Relaxed structures from a DFT study of interstitial H near the interface of HfO2/SiO2 on Si(110)

They can include metastable forms and reference structures, such as a clean host or a free molecule. Learned potentials proposed many of the starting structures, and made any amorphous part.

A periodic cell (H5Hf34O130Si122, charge +1), relaxed in HSE06:
291
Lattice="10.8885 0 0 0 11.549 0 -0.6497 0.8591 35.8661" pbc="T T T"
Si 2.419 5.803 0.221
Si 8.025 5.972 0.299
Si 1.211 7.869 0.33
Si 6.727 7.952 0.261
Si 2.574 9.834 0.269
Si 7.928 10.016 0.302
Si 6.779 3.93 0.351
Si 6.527 0.356 0.508
Si 8.138 2.022 0.501
Si 2.599 2.102 0.486
Si 1.252 0.186 0.577
Si 1.118 3.902 0.58
Si 3.955 5.933 2.101
Si 5.329 7.883 2.188
Si 3.917 9.775 2.233
Si 9.343 9.835 2.248
Si 5.373 4.033 2.277
Si 9.35 5.962 2.284
Si 10.738 7.899 2.283
Si 5.212 0.182 2.393
Si 3.951 2.148 2.385
Si 9.443 2.076 2.424
Si 10.775 0.152 2.455
Si 10.696 4.033 2.47
Si 2.604 5.968 4.119
Si 6.656 0.164 4.242
Si 6.676 4.052 4.23
Si 8.02 5.978 4.215
Si 1.204 7.876 4.208
Si 6.634 7.875 4.166
Si 2.583 9.778 4.199
Si 8.01 9.789 4.197
Si 1.26 0.167 4.306
Si 2.555 2.138 4.271
Si 7.994 2.098 4.263
Si 1.221 4.07 4.316
Si 5.289 0.185 6.143
Si 5.295 4.051 6.133
Si 3.926 5.968 6.096
Si 9.373 5.976 6.14
Si 5.29 7.88 6.096
Si 10.753 7.882 6.149
Si 3.946 9.801 6.128
Si 9.372 9.797 6.133
Si 10.732 0.18 6.158
Si 3.946 2.123 6.157
Si 9.38 2.116 6.178
Si 10.734 4.055 6.224
Si 7.997 5.979 8.039
Si 6.619 7.884 8.027
Si 1.236 11.736 8.026
Si 6.642 0.196 8.059
Si 2.582 2.124 8.071
Si 8.007 2.124 8.101
Si 1.22 4.044 8.141
Si 6.647 4.046 8.058
Si 2.587 5.958 8.064
Si 1.238 7.896 8.063
Si 2.591 9.816 8.063
Si 7.985 9.802 8.052
Si 9.421 5.997 9.901
Si 5.251 7.886 9.947
Si 10.705 11.729 9.862
Si 3.9 2.137 10.019
Si 9.412 2.123 10.009
Si 5.311 4.028 9.998
Si 3.921 5.932 10.026
Si -0.13 7.917 9.971
Si 3.915 9.826 10.027
Si 9.361 9.815 9.963
Si 5.272 11.751 9.967
Si -0.157 4.072 10.065
Si 1.128 11.741 11.746
Si 2.375 2.176 11.848
Si 6.857 4.025 11.796
Si 8.086 6.002 11.785
Si 6.704 7.884 11.774
Si 6.674 11.773 11.838
Si 1.246 7.872 11.887
Si 8.036 9.827 11.919
Si 8.108 2.062 11.97
Si 2.548 5.944 11.98
Si 2.52 9.85 11.963
Si 1.034 4.075 12.119
Si 5.379 4.109 13.525
Si 5.161 0.446 13.588
Si 3.842 2.353 13.595
Si 5.379 8.017 13.669
Si 4.098 9.937 13.732
Si -0.138 11.726 13.686
Si 4.074 6.013 13.787
Si 9.274 6.001 13.787
Si -0.087 7.788 13.79
Si 9.488 9.7 13.819
Si 9.218 1.91 14.099
Si 10.442 4.003 14.13
O 1.216 11.888 14.67
H 5.889 0.697 14.833
H 8.283 6.205 14.881
O 6.341 8.348 14.963
O 3.299 2.791 15.128
O 5.636 3.973 15.199
O 0.782 7.801 15.224
O 3.509 5.49 15.282
O 8.739 9.364 15.261
O 8.253 1.492 15.406
O 3.847 9.744 15.365
O 0.239 4.254 15.646
Si 4.11 4.05 15.827
Si 7.266 9.254 15.912
O 6.839 10.81 16.117
Si 1.229 11.559 16.234
O 0.408 10.175 16.376
Si 7.607 0.605 16.616
Si 0.897 8.649 16.579
Si 3.42 9.939 16.882
O 2.667 11.374 16.934
O 0.472 1.16 17.02
Si -0.142 4.541 17.172
O 2.4 8.705 17.18
O 9.399 5.441 17.336
O 7.186 8.527 17.343
O 4.037 3.951 17.425
O 6.523 1.435 17.522
O -0.054 8.099 17.74
O 8.763 11.672 17.659
O 10.405 3.21 18.022
O 1.04 5.297 17.99
O 4.491 9.953 18.105
Si 0.448 1.963 18.388
O 7.037 5.926 18.636
Si 8.631 5.819 18.678
O 1.912 2.334 18.999
Si 6.498 1.836 19.093
O 8.952 7.387 19.167
Hf 6.825 7.988 19.156
O 7.284 3.201 19.326
Hf 3.614 3.758 19.318
Si 10.453 8.055 19.281
Hf 9.096 11.171 19.501
O -0.134 1.058 19.645
Si 1.216 5.581 19.593
Si 4.184 9.512 19.649
O 4.986 2.093 19.74
O 4.743 7.943 19.665
O 2.801 5.612 19.843
O 7.67 9.676 19.893
O 7.239 0.659 19.982
O 0.536 7.001 20.022
O 10.329 9.479 20.042
O 8.98 5.043 20.056
O 2.69 9.812 20.135
O 0.551 4.387 20.45
O 4.992 4.825 20.476
Hf 6.974 4.614 20.67
O 5.178 10.158 20.75
Hf 1.604 1.473 21.036
O 6.671 6.781 21
O 2.968 2.976 21.123
Hf 4.468 6.67 21.4
Hf 6.867 10.796 21.588
O 9.002 11.357 21.563
O 3.156 12.044 21.778
Hf 4.568 2.125 21.926
Hf 10.063 4.71 21.869
O 6.352 3.109 22.03
O 3.068 7.989 22.042
O 0.686 11.215 21.981
Hf 2.457 10.014 22.136
O 9.543 7.547 22.164
Hf 9.972 9.533 22.335
O 9.355 2.921 22.542
O 8.034 5.083 22.473
O 7.768 9.288 22.625
O 5.622 12.054 22.636
O 1.005 2.133 22.814
O 3.424 5.59 22.813
Hf 7.718 7.177 22.795
O 0.513 5.566 22.94
O 0.934 8.832 23
Hf 10.048 0.988 23.118
O 5.6 7.414 23.108
Hf 1.754 6.991 23.454
O 3.737 2.887 23.734
Hf 7.501 3.007 23.702
O 3.796 10.05 23.756
O 8.183 1.089 23.882
O 9.798 10.701 23.998
O 6.028 4.581 24.462
Hf 4.018 4.831 24.534
Hf 4.846 8.501 24.608
Hf 4.845 11.744 24.556
Hf 1.856 2.374 24.732
O 8.3 6.663 24.715
O 6.299 10.282 24.707
O 3.339 7.141 24.834
O 6.034 1.899 24.855
O -0.169 1.817 24.953
O 2.939 0.783 25.249
O 2.06 4.337 25.227
O 0.649 6.836 25.298
O 8.432 3.789 25.451
Hf 8.155 10.847 25.495
O 9.23 9.178 25.917
Hf 7.125 5.433 26.007
O 5.856 7.015 25.959
Hf 9.707 7.362 26.042
O 8.295 1.25 26.509
Hf 9.768 2.616 26.469
O 4.55 9.146 26.564
O 5.01 11.787 26.63
O 3.859 5.352 26.651
Hf 1.615 5.695 26.823
Hf 6.242 2.042 26.873
O 1.422 2.133 26.952
O 7.303 10.403 27.25
O 4.237 2.488 27.291
O 6.258 4.054 27.281
O 8.523 6.201 27.311
Hf 2.976 0.712 27.446
O -0.082 4.407 27.373
Hf 4.454 7.27 27.446
O 2.025 10.523 27.532
O 2.476 7.406 27.637
O 0.021 7.124 27.8
Hf 5.541 10.213 27.95
Hf 4.359 4.151 28.372
Hf 1.163 8.97 28.361
O 10.057 2.137 28.466
O 2.345 4.48 28.459
O 6.5 1.605 28.763
Hf 1.06 2.966 28.833
O 10.354 9.927 28.764
H 9.518 1.43 28.877
O 5.301 8.462 28.948
Hf 9.702 5.756 28.969
O 4.977 5.993 28.977
O 4.253 11.413 29.037
O 2.502 1.698 29.357
O 8.469 11.741 29.49
O 8.189 4.736 29.745
Si 9.515 10.586 29.946
Si 7.297 1.154 30.08
O 0.154 4.495 30.078
O 1.86 8.854 30.128
O 4.66 3.236 30.312
O 9.576 7.132 30.351
Hf 4.223 1.078 30.61
O 8.541 9.53 30.65
O 8.146 2.337 30.74
Hf 5.272 7.184 30.659
O -0.333 11.375 30.924
O 6.124 12.164 31.036
Si 8.063 3.895 31.113
O 7.095 7.415 31.223
Si 8.577 8.034 31.25
O 0.307 2.368 31.377
O 4.023 8.389 31.53
Si -0.003 3.969 31.634
O 4.559 5.563 31.625
Si 2.423 8.485 31.595
Si 5.075 4.068 31.708
O 6.683 4.131 31.899
O 1.792 7.054 32.005
Si -0.148 0.926 32.081
O 9.353 4.21 32.073
O 3.426 11.736 32.136
O 1.097 4.622 32.609
O 1.953 9.586 32.668
O 4.411 3.08 32.819
O 9.039 8.257 32.767
O 9.372 1.131 32.905
O 1.037 12.02 33.048
Si 2.347 11.077 33.146
Si 1.299 6.136 33.224
O -0.185 6.522 33.692
Si 9.604 7.609 34.108
Si 9.009 1.12 34.485
Si 4.362 3.043 34.459
O 2.281 6.318 34.51
O 2.765 10.951 34.711
O 8.187 11.314 34.843
O 8.214 2.47 34.916
O 2.824 3.054 34.942
O 5.134 4.391 34.941
O 8.429 6.85 34.901
H 5.172 8.771 34.939
O 5.054 1.677 34.992
O -0.58 8.767 34.989
O -0.468 1.151 35.221
H -0.465 4.592 35.298

A periodic cell (H5Hf34O130Si122, net moment 1 μB), relaxed in HSE06:
291
Lattice="10.8885 0 0 0 11.549 0 -0.6497 0.8591 35.8661" pbc="T T T"
Si 2.39 5.85 0.18
Si 8.014 5.99 0.311
Si 1.164 7.904 0.333
Si 6.71 7.968 0.269
Si 2.537 9.854 0.261
Si 7.897 10.037 0.333
Si 6.756 3.956 0.368
Si 6.491 0.379 0.518
Si 8.102 2.042 0.515
Si 2.581 2.135 0.472
Si 1.102 3.938 0.548
Si 1.226 0.223 0.556
Si 3.92 5.958 2.086
Si 5.3 7.902 2.188
Si 3.882 9.794 2.231
Si 5.344 4.061 2.283
Si 9.332 5.975 2.295
Si 10.712 7.913 2.295
Si 9.321 9.852 2.266
Si 5.176 0.201 2.399
Si 9.433 2.092 2.419
Si 3.924 2.172 2.382
Si 10.763 0.165 2.45
Si 10.688 4.051 2.454
Si 2.584 5.982 4.115
Si 6.633 0.18 4.24
Si 6.654 4.066 4.232
Si 7.999 5.991 4.222
Si 1.184 7.888 4.214
Si 6.61 7.889 4.165
Si 2.563 9.789 4.204
Si 7.987 9.804 4.208
Si 1.241 0.179 4.306
Si 7.979 2.113 4.257
Si 2.535 2.152 4.271
Si 1.202 4.083 4.31
Si 5.274 0.195 6.145
Si 5.279 4.058 6.136
Si 3.908 5.974 6.093
Si 9.354 5.984 6.144
Si 5.274 7.887 6.099
Si 3.93 9.809 6.13
Si 9.353 9.805 6.14
Si 10.714 0.188 6.159
Si 3.928 2.131 6.156
Si 9.361 2.124 6.176
Si 10.716 4.063 6.221
Si 10.734 7.889 6.152
Si 7.982 5.98 8.045
Si 6.604 7.885 8.03
Si 1.221 11.738 8.027
Si 6.627 0.2 8.061
Si 2.568 2.126 8.072
Si 7.995 2.126 8.103
Si 1.205 4.045 8.139
Si 6.632 4.047 8.06
Si 2.573 5.96 8.064
Si 1.224 7.898 8.061
Si 2.578 9.818 8.066
Si 7.969 9.804 8.059
Si 9.41 5.993 9.904
Si 10.693 11.724 9.864
Si 3.888 2.133 10.019
Si 9.401 2.118 10.01
Si 5.302 4.023 10.001
Si 3.91 5.927 10.027
Si -0.142 7.915 9.966
Si 5.24 7.882 9.952
Si 3.904 9.822 10.03
Si 9.347 9.812 9.968
Si 5.262 11.748 9.972
Si -0.167 4.068 10.067
Si 1.118 11.729 11.749
Si 2.362 2.166 11.846
Si 6.852 4.016 11.796
Si 8.082 5.993 11.792
Si 6.697 7.873 11.778
Si 6.665 11.763 11.843
Si 1.239 7.865 11.873
Si 8.028 9.818 11.928
Si 8.102 2.05 11.973
Si 2.538 5.936 11.981
Si 2.515 9.841 11.968
Si 1.023 4.066 12.122
Si 5.369 4.098 13.518
Si 5.151 0.432 13.594
Si 3.834 2.34 13.588
Si 5.378 8.002 13.678
Si 4.095 9.92 13.742
Si -0.14 11.704 13.694
Si 4.067 6.001 13.79
Si 9.275 5.988 13.794
Si -0.083 7.775 13.779
Si 9.482 9.68 13.83
Si 9.214 1.889 14.104
Si 10.433 3.983 14.139
O 1.222 11.851 14.666
H 5.875 0.686 14.84
H 8.285 6.2 14.887
O 6.344 8.327 14.965
O 3.291 2.779 15.115
O 5.629 3.955 15.185
O 0.826 7.788 15.182
O 3.505 5.471 15.278
O 8.738 9.33 15.265
O 8.244 1.469 15.398
O 3.856 9.715 15.369
O 0.23 4.218 15.648
Si 4.106 4.029 15.831
Si 7.265 9.228 15.931
O 6.842 10.789 16.105
Si 1.242 11.522 16.234
O 0.423 10.136 16.368
Si 7.618 0.578 16.624
Si 0.919 8.609 16.56
Si 3.437 9.905 16.895
O 2.681 11.34 16.929
O 0.491 1.13 17.009
Si -0.151 4.486 17.185
O 2.415 8.669 17.175
O 9.382 5.366 17.346
O 4.045 3.918 17.419
O 7.187 8.501 17.355
O 6.544 1.413 17.528
O 8.785 11.635 17.637
O -0.049 8.017 17.68
O 10.407 3.15 18.023
O 1.032 5.243 17.989
O 4.514 9.922 18.102
Si 0.47 1.917 18.392
O 7.048 5.884 18.646
Si 8.637 5.747 18.705
O 1.927 2.304 18.996
Si 6.524 1.8 19.109
O 8.983 7.323 19.151
Hf 6.86 7.936 19.183
Si 10.481 7.994 19.231
O 7.312 3.164 19.347
Hf 3.65 3.721 19.334
Hf 9.117 11.122 19.492
O -0.11 1.004 19.634
Si 1.234 5.53 19.591
O 5.014 2.058 19.741
O 4.786 7.921 19.677
Si 4.237 9.495 19.663
O 2.819 5.56 19.811
O 7.718 9.617 19.903
O 7.268 0.611 19.974
O 0.581 6.973 19.985
O 10.377 9.431 19.966
O 8.992 4.984 20.086
O 2.745 9.802 20.139
O 0.563 4.363 20.476
O 5.015 4.79 20.494
Hf 6.992 4.555 20.723
O 5.245 10.144 20.744
O 6.703 6.727 21.019
Hf 1.614 1.453 21.054
O 2.993 2.947 21.114
Hf 4.502 6.65 21.428
O 9.043 11.28 21.529
Hf 6.924 10.771 21.626
O 3.174 12.029 21.795
Hf 10.09 4.656 21.929
Hf 4.59 2.105 21.953
O 3.098 7.965 22.035
O 0.725 11.196 21.98
O 6.382 3.072 22.066
O 9.542 7.448 22.109
Hf 2.484 9.993 22.146
Hf 9.997 9.428 22.239
O 8.074 5.033 22.509
O 7.806 9.216 22.629
O 5.66 12.033 22.635
O 9.433 2.88 22.71
O 1.004 2.159 22.8
O 3.41 5.572 22.788
Hf 7.737 7.113 22.827
O 0.951 8.772 22.943
O 0.519 5.544 22.99
O 5.611 7.385 23.116
Hf 10.132 0.878 23.218
Hf 1.786 6.967 23.455
O 3.782 2.876 23.712
O 8.21 0.943 23.838
Hf 7.563 2.884 23.762
O 3.767 10.011 23.771
O 9.821 10.503 23.895
O 5.997 4.646 24.459
Hf 4.036 4.831 24.521
Hf 4.877 8.49 24.639
O 6.257 10.128 24.601
Hf 4.924 11.682 24.562
Hf 1.895 2.304 24.713
O 8.34 6.658 24.759
O 3.333 7.083 24.845
O 6.091 1.831 24.899
O 0.175 1.176 24.997
O 3.089 0.785 25.229
O 2.114 4.278 25.252
O 0.698 6.802 25.369
Hf 8.245 10.528 25.363
O 7.998 3.512 25.624
O 9.615 9.156 25.947
Hf 7.156 5.399 26.029
O 5.879 7.058 25.996
Hf 9.793 7.296 26.122
O 8.866 12.027 26.436
O 4.521 9.203 26.592
O 5.129 11.721 26.604
O 3.943 5.383 26.65
Hf 6.539 2.244 26.817
Hf 1.795 5.678 26.786
O 1.6 2.058 26.866
Hf -0.125 12.075 27.021
O 7.339 9.896 27.052
O 4.479 2.487 27.304
O 8.582 6.116 27.342
O 1.695 10.825 27.346
Hf 3.219 0.781 27.404
O 6.305 4.171 27.45
Hf 4.484 7.347 27.463
O 0.168 4.719 27.568
O 2.453 7.524 27.618
H 8.595 2.598 27.825
Hf 5.723 10.269 27.94
O -0.157 7.452 28.001
Hf 1.119 9.034 28.281
O -0.476 1.821 28.405
Hf 4.436 4.178 28.41
O 6.708 1.115 28.478
O 2.485 4.533 28.451
O -0.511 10.479 28.48
Hf 1.049 3.057 28.671
O 5.34 8.527 28.93
Hf 9.778 5.672 28.989
O 4.976 6.057 29.011
O 4.188 11.398 29.027
O 2.572 1.814 29.271
O 8.265 4.593 29.708
Si 9.594 10.613 29.902
O 8.068 11.129 29.898
Si 7.253 0.974 29.999
O 0.198 4.305 30.13
O 1.784 8.958 30.073
O 4.677 3.269 30.312
O 9.514 9.126 30.437
O 8.236 2.14 30.486
Hf 4.05 1.116 30.582
Hf 5.413 7.238 30.609
O 9.731 6.673 30.695
O 5.967 0.827 30.948
O 7.279 7.665 30.926
O -0.383 11.539 30.852
Si 8.154 3.671 31.018
Si 8.843 7.898 31.222
O 4.018 8.36 31.383
Si 2.427 8.469 31.492
O 0.481 2.305 31.703
Si 0.051 3.871 31.702
Si 5.203 4.03 31.701
O 4.912 5.591 31.672
O 6.794 3.831 31.859
O 1.802 7.033 31.907
O 9.372 3.973 32.063
O 3.257 11.787 32.14
Si -0.188 0.893 32.158
O 1.068 4.669 32.664
O 2.027 9.49 32.666
O 4.416 3.137 32.824
O 8.932 8.288 32.789
O 9.288 1.102 32.917
Si 1.279 6.201 33.177
Si 2.28 11.002 33.157
O 0.845 11.734 33.157
O -0.181 6.638 33.676
Si 9.565 7.667 34.113
Si 4.351 3.078 34.45
Si 8.958 1.15 34.495
O 2.263 6.407 34.472
O 2.754 10.91 34.716
O 8.139 2.489 34.917
O 2.811 3.081 34.937
O 8.432 6.858 34.928
H 5.162 8.788 34.943
O 8.172 11.333 34.893
O 5.031 1.707 35.001
O 5.113 4.421 34.965
O 10.24 8.829 35.015
O -0.519 1.258 35.233
H -0.493 4.623 35.278

A periodic cell (H5Hf34O130Si122, charge -1), relaxed in HSE06:
291
Lattice="10.8885 0 0 0 11.549 0 -0.6497 0.8591 35.8661" pbc="T T T"
Si 2.416 5.891 0.183
Si 2.608 9.907 0.196
Si 1.202 7.958 0.3
Si 6.752 7.99 0.281
Si 7.926 10.068 0.339
Si 6.799 3.988 0.432
Si 8.057 6.013 0.359
Si 6.527 0.416 0.545
Si 8.148 2.068 0.535
Si 2.601 2.174 0.514
Si 1.273 0.245 0.572
Si 1.127 3.98 0.567
Si 3.948 5.983 2.097
Si 5.333 7.925 2.196
Si 3.912 9.817 2.212
Si 5.373 4.086 2.329
Si 9.374 6.011 2.332
Si 10.761 7.95 2.288
Si 9.353 9.877 2.275
Si 5.207 0.222 2.42
Si 9.478 2.111 2.437
Si 3.955 2.195 2.415
Si 10.807 0.18 2.467
Si 10.718 4.079 2.474
Si 2.615 6.001 4.127
Si 8.031 6.014 4.248
Si 1.216 7.909 4.219
Si 6.638 7.908 4.178
Si 2.601 9.806 4.2
Si 8.019 9.82 4.219
Si 1.274 0.191 4.327
Si 6.664 0.196 4.259
Si 8.012 2.128 4.269
Si 2.563 2.166 4.297
Si 1.234 4.101 4.328
Si 6.689 4.085 4.265
Si 3.935 5.984 6.107
Si 5.301 7.897 6.112
Si 3.958 9.818 6.135
Si 5.303 0.203 6.163
Si 10.741 0.194 6.175
Si 3.957 2.14 6.178
Si 9.389 2.132 6.19
Si 5.307 4.067 6.161
Si 10.743 4.072 6.235
Si 9.383 5.995 6.167
Si 10.764 7.901 6.16
Si 9.378 9.814 6.155
Si 6.627 7.887 8.043
Si 1.244 11.739 8.043
Si 6.651 0.201 8.081
Si 2.591 2.127 8.089
Si 8.019 2.127 8.116
Si 6.656 4.049 8.083
Si 2.597 5.961 8.075
Si 8.007 5.982 8.062
Si 1.248 7.901 8.071
Si 2.603 9.82 8.072
Si 7.993 9.806 8.074
Si 1.228 4.046 8.153
Si 9.432 5.988 9.919
Si -0.174 11.717 9.879
Si 3.905 2.125 10.037
Si 9.42 2.11 10.023
Si 5.321 4.015 10.02
Si 3.93 5.92 10.04
Si -0.122 7.911 9.976
Si 5.259 7.876 9.96
Si 3.924 9.816 10.039
Si 9.366 9.807 9.986
Si 5.282 11.742 9.99
Si -0.147 4.061 10.08
Si 6.871 3.999 11.812
Si 8.094 5.979 11.798
Si 6.712 7.861 11.785
Si 1.135 11.713 11.765
Si 2.376 2.152 11.859
Si 1.253 7.853 11.884
Si 8.043 9.804 11.946
Si 6.678 11.75 11.866
Si 8.124 2.032 11.987
Si 2.552 5.923 11.988
Si 2.535 9.827 11.976
Si 1.037 4.053 12.136
Si 5.382 4.082 13.529
Si 5.161 0.414 13.618
Si 3.848 2.324 13.599
Si 5.393 7.982 13.684
Si -0.118 11.665 13.713
Si 4.079 5.986 13.794
Si 9.28 5.961 13.798
Si -0.08 7.745 13.783
Si 4.108 9.898 13.758
Si 9.486 9.649 13.854
Si 9.238 1.855 14.118
Si 10.439 3.959 14.15
O 1.251 11.78 14.674
H 5.877 0.68 14.866
H 8.294 6.177 14.892
O 6.358 8.289 14.971
O 3.301 2.77 15.118
O 5.637 3.944 15.193
O 0.819 7.74 15.185
O 3.514 5.457 15.278
O 8.745 9.282 15.283
O 8.257 1.426 15.391
O 3.852 9.663 15.373
O 0.223 4.203 15.655
Si 4.114 4.018 15.845
Si 7.27 9.183 15.958
O 6.851 10.75 16.096
Si 1.254 11.461 16.25
O 0.424 10.081 16.378
Si 7.631 0.535 16.625
Si 0.908 8.55 16.573
Si 3.437 9.826 16.908
O 0.507 1.09 16.988
O 2.688 11.265 16.952
Si -0.175 4.444 17.197
O 2.409 8.593 17.166
O 4.048 3.908 17.425
O 9.352 5.313 17.356
O 7.174 8.455 17.373
O 6.557 1.386 17.508
O 8.796 11.586 17.627
O -0.062 7.956 17.684
O 10.379 3.088 17.996
O 1.007 5.192 18.002
O 4.52 9.807 18.102
Si 0.462 1.873 18.379
O 7.02 5.843 18.647
Si 8.607 5.697 18.72
O 1.912 2.281 18.974
Si 6.527 1.761 19.096
O 8.961 7.272 19.152
Hf 6.829 7.874 19.214
Si 10.459 7.937 19.239
O 7.302 3.128 19.348
Hf 3.64 3.694 19.35
Hf 9.108 11.064 19.497
O -0.115 0.95 19.609
Si 1.2 5.463 19.613
O 5.011 2.013 19.71
O 4.774 7.81 19.704
Si 4.225 9.376 19.668
O 2.781 5.49 19.839
O 7.254 0.558 19.947
O 7.716 9.562 19.897
O 0.548 6.908 19.992
O 10.368 9.381 19.955
O 8.966 4.942 20.101
O 2.729 9.686 20.114
O 0.521 4.288 20.476
O 4.995 4.728 20.543
O 5.243 10.051 20.719
Hf 6.981 4.497 20.76
Hf 1.592 1.413 21.04
O 6.698 6.658 21.046
O 2.985 2.9 21.104
O 9.022 11.24 21.52
Hf 4.506 6.566 21.562
Hf 6.905 10.707 21.616
O 3.163 11.962 21.671
Hf 4.6 2.018 21.894
Hf 10.085 4.646 21.957
O 3.087 7.88 22.036
O 0.711 11.144 21.959
O 6.388 3.008 22.08
O 9.517 7.407 22.115
Hf 2.47 9.944 22.117
Hf 9.996 9.387 22.252
O 8.058 4.989 22.543
O 7.773 9.18 22.633
O 5.638 11.964 22.597
O 9.452 2.872 22.748
O 0.997 2.094 22.79
Hf 7.717 7.086 22.853
O 0.948 8.728 22.924
O 0.546 5.52 22.967
O 3.502 5.528 23.031
O 5.614 7.416 23.127
Hf 10.118 0.838 23.223
Hf 1.817 6.942 23.508
O 3.75 2.658 23.674
O 3.783 10.056 23.677
Hf 7.577 2.893 23.804
O 8.222 0.941 23.865
O 9.788 10.457 23.885
O 5.992 4.637 24.47
Hf 4.827 8.531 24.624
Hf 4.9 11.732 24.559
Hf 1.839 2.231 24.722
Hf 4.045 4.456 24.691
O 6.215 10.204 24.656
O 6.087 1.831 24.8
O 8.308 6.647 24.772
O 3.201 7.423 24.915
O 0.169 1.1 24.98
O 3.017 0.678 25.248
O 1.979 4.245 25.201
O 0.611 6.786 25.343
Hf 8.222 10.561 25.401
O 7.896 3.513 25.707
O 5.832 7.097 25.994
O 9.538 9.152 25.97
Hf 7.103 5.431 26.061
Hf 9.741 7.304 26.141
O 8.973 11.976 26.429
O 4.131 2.878 26.545
O 3.811 5.458 26.569
O 4.447 9.269 26.58
Hf 1.707 5.678 26.737
O 5.157 11.942 26.668
O 1.485 2.073 26.846
Hf 6.272 2.366 26.777
O 7.268 10.014 27.109
Hf -0.091 12.067 27.073
Hf 3.215 0.924 27.36
O 6.124 4.299 27.445
O 8.512 6.168 27.374
Hf 4.391 7.322 27.416
O 1.741 10.889 27.387
O 0.047 4.718 27.545
O 2.379 7.542 27.587
Hf 5.584 10.236 27.905
O -0.185 7.477 28.004
O 7.268 1.619 28.281
Hf 1.145 9.065 28.262
Hf 4.281 4.085 28.375
O 2.366 4.627 28.409
O -0.419 1.732 28.542
H 5.043 2.228 28.494
O -0.469 10.443 28.521
Hf 0.942 3.132 28.635
O 5.304 8.491 28.874
Hf 9.734 5.756 29.002
O 4.768 6.031 29.007
O 4.139 11.436 28.981
O 2.689 2.063 29.123
Si 7.479 1.233 29.813
O 8.209 4.733 29.782
O 8.185 11.334 29.802
Si 9.642 10.694 29.929
O 0.149 4.401 30.122
O 1.799 9 30.055
Hf 4.164 1.287 30.437
O 4.56 3.455 30.42
O 6.083 1.041 30.608
O 8.396 2.283 30.616
Hf 5.376 7.232 30.552
O 9.411 9.273 30.58
O 9.739 6.798 30.69
O 7.243 7.692 30.888
O -0.282 11.57 30.887
Si 8.165 3.808 31.092
Si 8.786 7.961 31.241
O 4.057 8.431 31.346
Si 2.474 8.58 31.473
O 0.464 2.42 31.677
Si 0.046 3.987 31.7
Si 5.189 4.148 31.768
O 4.933 5.713 31.793
O 6.781 3.902 31.905
O 1.833 7.172 31.958
O 9.389 4.155 32.134
O 3.393 11.962 32.077
Si -0.123 0.983 32.151
O 1.116 4.764 32.628
O 2.12 9.669 32.6
O 8.839 8.246 32.842
O 9.361 1.133 32.945
O 4.448 3.241 32.908
Si 2.41 11.176 33.09
Si 1.32 6.28 33.178
O 0.98 11.924 33.151
O -0.14 6.694 33.698
Si 9.573 7.683 34.131
Si 8.997 1.179 34.506
Si 4.376 3.143 34.509
O 2.3 6.444 34.488
O 2.843 11.015 34.676
O 8.176 2.518 34.936
O 8.192 11.367 34.899
O 2.834 3.129 34.99
O 8.508 6.847 35.012
H 5.203 8.797 34.958
O 10.251 8.873 35.009
O 5.058 1.766 35.05
O 5.124 4.48 35.061
O -0.5 1.272 35.281
H -0.462 4.647 35.295
